Relaxed crystal structures

Pb2ZnNiO6 (R3), relaxed in r2SCAN+U:
{"group": "R3", "cell": {"a": 5.435, "c": 14.225}, "sites": [["Zn", "3a", 0, 0, 0.36], ["Ni", "3a", 0, 0, 0.6501], ["Pb", "3a", 0, 0, 0.1418], ["Pb", "3a", 0, 0, 0.8631], ["O", "9b", 0.2916, 0.9846, 0.2523], ["O", "9b", 0.7092, 0.008, 0.7477]]}

Ba2ZnNiO5 (P-6m2), relaxed in r2SCAN+U:
{"group": "P-6m2", "cell": {"a": 5.686, "c": 9.756}, "sites": [["Ba", "2g", 0, 0, 0.2028], ["Ba", "1e", "2/3", "1/3", 0], ["Ba", "1d", "1/3", "2/3", 0.5], ["Ni", "2h", "1/3", "2/3", 0.1304], ["Zn", "2i", "2/3", "1/3", 0.3135], ["O", "1f", "2/3", "1/3", 0.5], ["O", "6n", 0.4858, 0.5142, 0.2442], ["O", "3j", 0.1874, 0.8126, 0]]}

Ba2ZnNiO5 (P-62m), relaxed in r2SCAN+U:
{"group": "P-62m", "cell": {"a": 9.872, "c": 9.457}, "sites": [["Ba", "2e", 0, 0, 0.2201], ["Ba", "3f", 0.3292, 0, 0], ["Ba", "3g", 0.6964, 0, 0.5], ["Ba", "4h", "1/3", "2/3", 0.2082], ["Zn", "6i", 0.331, 0, 0.3309], ["Ni", "6i", 0.6609, 0, 0.1337], ["O", "3f", 0.8023, 0, 0], ["O", "3g", 0.2307, 0, 0.5], ["O", "6i", 0.5124, 0, 0.2685], ["O", "6j", 0.1445, 0.6567, 0], ["O", "12l", 0.1563, 0.8209, 0.2405]]}

Sr2ZnNiO5 (P-62m), relaxed in r2SCAN+U:
{"group": "P-62m", "cell": {"a": 9.591, "c": 9.029}, "sites": [["Sr", "2e", 0, 0, 0.2415], ["Sr", "3f", 0.3199, 0, 0], ["Sr", "3g", 0.6982, 0, 0.5], ["Sr", "4h", "1/3", "2/3", 0.2043], ["Zn", "6i", 0.3288, 0, 0.346], ["Ni", "6i", 0.6544, 0, 0.1372], ["O", "3f", 0.7998, 0, 0], ["O", "3g", 0.1937, 0, 0.5], ["O", "6i", 0.5149, 0, 0.2914], ["O", "6j", 0.1464, 0.6429, 0], ["O", "12l", 0.1616, 0.821, 0.2402]]}

Ba4ZnNi2O9 (P321), relaxed in r2SCAN+U:
{"group": "P321", "cell": {"a": 9.997, "c": 7.906}, "sites": [["Ba", "6g", 0.0228, 0.6888, 0.2516], ["Ba", "3f", 0.3315, 0, 0.5], ["Ba", "3e", 0.3567, 0, 0], ["Ni", "2d", "1/3", "2/3", 0.095], ["Ni", "2d", "1/3", "2/3", 0.4157], ["Ni", "2c", 0, 0, 0.3409], ["Zn", "2d", "1/3", "2/3", 0.7531], ["Zn", "1a", 0, 0, 0], ["O", "6g", 0.8108, 0.4883, 0.0458], ["O", "6g", 0.1542, 0.0064, 0.2004], ["O", "6g", 0.1839, 0.5269, 0.2552], ["O", "6g", 0.6731, 0.1877, 0.4448], ["O", "3f", 0.8577, 0, 0.5]]}

Na2ZnNiO4 (P2/c), relaxed in r2SCAN+U:
{"group": "P2/c", "cell": {"a": 5.532, "b": 6.009, "c": 5.083, "beta": 108.25}, "sites": [["Na", "2f", 0.5, 0.3781, 0.25], ["Na", "2f", 0.5, 0.8783, 0.25], ["Ni", "2e", 0, 0.1186, 0.25], ["Zn", "2e", 0, 0.6167, 0.25], ["O", "4g", 0.8103, 0.1095, 0.5039], ["O", "4g", 0.797, 0.6533, 0.5321]]}

Ba2ZnNiO5 (Amm2), relaxed in r2SCAN+U:
{"group": "Amm2", "cell": {"a": 9.392, "b": 5.754, "c": 9.753}, "sites": [["Ba", "4c", 0.2145, 0, 0], ["Ba", "2a", 0, 0, 0.3266], ["Ba", "2b", 0.5, 0, 0.6723], ["Zn", "4c", 0.3351, 0, 0.3224], ["Ni", "4c", 0.1344, 0, 0.6597], ["O", "2a", 0, 0, 0.7988], ["O", "2b", 0.5, 0, 0.2128], ["O", "4c", 0.2715, 0, 0.5069], ["O", "4d", 0, 0.2168, 0.5804], ["O", "8f", 0.2411, 0.2273, 0.7471]]}

Ba2ZnNiO5 (Amm2), relaxed in r2SCAN:
{"group": "Amm2", "cell": {"a": 9.393, "b": 5.753, "c": 9.751}, "sites": [["Ba", "4c", 0.2145, 0, 0], ["Ba", "2a", 0, 0, 0.3266], ["Ba", "2b", 0.5, 0, 0.6722], ["Zn", "4c", 0.3349, 0, 0.3223], ["Ni", "4c", 0.1344, 0, 0.6597], ["O", "2a", 0, 0, 0.7985], ["O", "2b", 0.5, 0, 0.2129], ["O", "4c", 0.2713, 0, 0.5069], ["O", "4d", 0, 0.2165, 0.5805], ["O", "8f", 0.241, 0.2273, 0.747]]}

Ba2ZnNiO5 (Pmc21), relaxed in r2SCAN+U:
{"group": "Pmc2_1", "cell": {"a": 9.388, "b": 5.664, "c": 9.921}, "sites": [["Ba", "4c", 0.2142, 0.2557, 0], ["Ba", "2a", 0, 0.2529, 0.3368], ["Ba", "2b", 0.5, 0.2799, 0.6651], ["Zn", "4c", 0.3345, 0.2607, 0.3396], ["Ni", "4c", 0.1345, 0.2369, 0.6708], ["O", "2b", 0.5, 0.4264, 0.3925], ["O", "4c", 0.2723, 0.9848, 0.2489], ["O", "4c", 0.241, 0.2313, 0.5133], ["O", "4c", 0.2406, 0.5113, 0.2382], ["O", "2a", 0, 0.238, 0.8187], ["O", "2a", 0, 0.4434, 0.5992], ["O", "2a", 0, 0.0078, 0.605]]}

Ba2ZnNiO5 (Imma), relaxed in r2SCAN+U:
{"group": "Imma", "cell": {"a": 5.749, "b": 15.466, "c": 5.807}, "sites": [["Ba", "8h", 0, 0.1177, 0.4928], ["Zn", "4e", 0, 0.25, 0.0385], ["Ni", "4a", 0, 0, 0], ["O", "4c", 0.25, 0.25, 0.25], ["O", "8g", 0.25, 0.0057, 0.25], ["O", "8h", 0, 0.1332, 0.9528]]}
